Relaxed point defects in LiBa3SiTe4I3 (P63)

Each is one defect in a periodic cell, named by the atoms that it adds and removes. Nearby atoms may have rearranged, and its site needn't be the most stable one. Unless it was free, the lattice is the bulk crystal's, which may come from another functional.

Sb in place of one Te atom (Ba12I12Li4SbSi4Te15, charge +1), loosely relaxed in r2SCAN:
48
Lattice="6.0747 -10.5217 0 -6.0747 -10.5217 0 0 0 -14.5789" pbc="T T T"
I 3.827 -9.589 -13.96
I -4.145 -9.036 -13.905
I 0.41 -2.391 -13.918
Ba 2.987 -13.036 -13.669
Ba -0.578 -17.071 -13.485
Ba -2.249 -11.984 -13.435
Si -0.044 -7.018 -12.901
Te -1.926 -5.544 -12.057
Li -6.057 -10.51 -11.958
Te -0.306 -9.362 -11.979
Te 2.119 -6.078 -12.004
Te -0.853 -14.432 -11.152
I 4.043 -11.922 -10.395
I -0.281 -18.679 -10.277
I -3.871 -11.431 -10.226
Ba -2.812 -8.04 -9.881
Ba 0.337 -3.98 -9.88
Ba 2.32 -8.845 -9.809
Si 0.096 -14.037 -8.817
Sb -2.258 -15.14 -8.686
Te 2.043 -15.482 -8.258
Li -6.048 -10.506 -8.308
Te 0.418 -11.641 -8.247
Te -0.039 -6.934 -8.13
I 3.881 -9.616 -6.605
I -4.105 -9.04 -6.618
I 0.326 -2.384 -6.648
Ba -0.442 -17.024 -6.25
Ba -2.297 -12.084 -6.234
Ba 2.857 -13.005 -6.029
Si 0.034 -6.956 -5.621
Te -0.31 -9.307 -4.754
Te 2.278 -6.057 -4.846
Li -6.028 -10.506 -4.663
Te -1.776 -5.492 -4.647
Te -0.055 -14.07 -4.431
I -0.303 -18.633 -3.012
I -3.78 -11.421 -3.001
I 4.214 -12.011 -2.855
Ba 2.31 -8.935 -2.615
Ba -2.804 -8 -2.572
Ba 0.669 -4.059 -2.575
Si -0.022 -14.035 -1.906
Te 1.783 -15.553 -1.005
Te 0.379 -11.697 -1.026
Li -6.03 -10.495 -1.047
Te -2.2 -14.862 -0.942
Te 0.024 -7.005 -0.832

Sb in place of one Te atom (Ba12I12Li4SbSi4Te15, charge +3), loosely relaxed in r2SCAN:
48
Lattice="6.0747 -10.5217 0 -6.0747 -10.5217 0 0 0 -14.5789" pbc="T T T"
I 3.863 -9.487 -13.925
Ba 2.863 -12.905 -13.751
I -4.119 -9.02 -13.771
I 0.363 -2.393 -13.796
Ba -2.267 -12.003 -13.544
Ba -0.448 -17.01 -13.449
Si -0.025 -7.011 -12.705
Te -2.002 -5.587 -12.105
Li 6.047 -10.503 -11.98
Te -0.274 -9.389 -11.953
Te 0.024 -14.012 -11.71
Te 2.188 -6.055 -11.589
I 3.943 -11.866 -10.45
I -0.373 -18.64 -10.169
I -3.832 -11.557 -10.2
Ba -2.924 -8.148 -10.056
Ba 0.07 -3.805 -10.003
Ba 2.249 -9.081 -9.661
Si 0.764 -13.793 -9.433
Sb 2.484 -5.753 -8.513
Te 2.032 -15.518 -8.308
Te 0.341 -11.777 -8.165
Li -6.003 -10.486 -8.23
Te -0.091 -6.879 -8.095
I -4.045 -8.951 -6.697
I 0.298 -2.351 -6.629
I 3.798 -9.724 -6.451
Ba -0.601 -17.163 -6.319
Ba -2.385 -11.968 -6.014
Ba 2.823 -13.086 -5.88
Si -0.003 -6.932 -5.514
Te 2.251 -5.927 -4.984
Te -0.268 -9.289 -4.716
Li 6.061 -10.526 -4.557
Te -0.184 -14.205 -4.507
Te -1.812 -5.52 -4.549
I -0.214 -18.607 -3.055
I -3.802 -11.38 -2.86
I 4.219 -12.018 -2.775
Ba 2.435 -8.896 -2.608
Ba 0.664 -4.011 -2.458
Ba -2.683 -7.991 -2.353
Si -0.06 -14.069 -1.974
Te 0.297 -11.668 -1.253
Te 1.824 -15.492 -1.087
Li 0.007 -20.983 -0.953
Te -2.197 -14.935 -0.937
Te 0.29 -6.941 -0.613

Sb in place of one Te atom (Ba12I12Li4SbSi4Te15, charge +2, atomic moments summing to 0.4 μB), loosely relaxed in r2SCAN:
48
Lattice="6.0747 -10.5217 0 -6.0747 -10.5217 0 0 0 -14.5789" pbc="T T T"
I 3.802 -9.608 -13.932
I -4.182 -9.009 -13.863
I 0.386 -2.42 -13.887
Ba 2.978 -13.043 -13.706
Ba -0.625 -17.102 -13.55
Ba -2.305 -11.941 -13.557
Si -0.055 -7.038 -12.905
Te -1.977 -5.6 -12.097
Li 6.027 -10.522 -11.957
Te -0.329 -9.392 -12.021
Te 2.113 -6.093 -11.992
Te -0.637 -14.313 -11.322
I 3.988 -11.969 -10.394
I -0.339 -18.63 -10.212
I -3.921 -11.489 -10.248
Ba 2.27 -8.942 -9.853
Ba -2.815 -8.103 -9.904
Ba 0.199 -4.029 -9.948
Sb -2.169 -15.032 -9.054
Si 0.259 -14.045 -8.918
Li -6.037 -10.519 -8.275
Te 2.062 -15.563 -8.226
Te 0.386 -11.692 -8.2
Te -0.006 -6.965 -8.148
I 0.427 -2.417 -6.657
I 3.877 -9.636 -6.601
I -4.126 -9.007 -6.59
Ba -0.483 -17.026 -6.153
Ba 2.918 -13.03 -6.021
Ba -2.258 -11.927 -6.006
Si 0.043 -6.953 -5.637
Te 2.28 -6.056 -4.853
Te -0.294 -9.295 -4.743
Te -1.78 -5.504 -4.67
Li -6.028 -10.501 -4.637
Te -0.018 -14.061 -4.443
I -0.302 -18.624 -2.973
I -3.797 -11.391 -2.874
I 4.219 -12.015 -2.85
Ba 2.332 -8.953 -2.604
Ba 0.655 -4.058 -2.571
Ba -2.788 -7.974 -2.538
Si -0.027 -14.038 -1.915
Te 0.385 -11.697 -1.061
Te 1.766 -15.558 -1.003
Te -2.212 -14.861 -0.967
Li -6.05 -10.503 -0.999
Te 0.067 -7.003 -0.829
